Computed properties of BaMgTiSe4 (P4/nbm)

BaMgTiSe4 was derived from BaZnTiSe4 (P4/nbm; itself a constructed crystal) by replacing Zn by Mg.

How was it computed?
Our DFT code relaxed the cell in r2SCAN, with our DFT code's soft PAW datasets, plane waves to 500 eV, Gaussian smearing of 0.02 eV. That geometry also served for the hybrid HSE06 (our DFT code). A copy was also relaxed with PBEsol (our DFT code).

Computing times, on virtual CPUs of a shared Intel Xeon server
Method | k-points | One run
r2SCAN (our DFT code) | 3×3×4 | 95 s on 1 CPU
PBEsol (our DFT code) | 3×3×4 | 59 s on 1 CPU
r2SCAN+SOC (our DFT code) | 3×3×4 | 70 s on 4 CPUs
HSE06 (our DFT code) | 2×2×3 | 76 s on 2 CPUs
DD-r2SCANH (our DFT code) | 2×2×3 | 2.2 min on 2 CPUs
One run is the wall time to compute the 14-atom cell from scratch, at fixed geometry with those k-points, plus any analysis of its bands, orbitals and charges, which differs between methods. One run of DD-r2SCANH (our DFT code) leaves out the run for its permittivity.

Where are the atoms?
The crystal is tetragonal (P4/nbm). Its primitive cell in fractional coordinates:
a, b, c = 8.26, 8.26, 6.485 Å; α, β, γ = 90°, 90°, 90°
Ti 0.5 0 0
Ti 0 0.5 0
Mg 0.5 0 0.5
Mg 0 0.5 0.5
Se 0.8384 0.6616 0.2283
Se 0.6616 0.8384 0.7717
Se 0.3384 0.8384 0.2283
Se 0.1616 0.6616 0.7717
Se 0.1616 0.3384 0.2283
Se 0.3384 0.1616 0.7717
Se 0.6616 0.1616 0.2283
Se 0.8384 0.3384 0.7717
Ba 0 0 0
Ba 0.5 0.5 0

What does the calculation predict?
Property | Method and value
Band gap (eV) | r2SCAN gives 2.19, HSE06 gives 2.86, PBEsol gives 1.81
Formation energy (eV/atom) | r2SCAN gives −1.644, PBEsol gives −1.378
Volume per atom (Å³) | r2SCAN gives 31.61, PBEsol gives 30.15
Mean static permittivity | r2SCAN gives 7.5, PBEsol gives 8.2
Bulk modulus (GPa) | PBEsol gives 27

In r2SCAN the gap is indirect; the valence edge is mainly Se p; the conduction edge is mainly Ti d. AK13 in the program VASP has no result, as it failed a test of convergence.

What is known of its stability?
At 0 K, r2SCAN finds no imaginary vibration at the zone centre.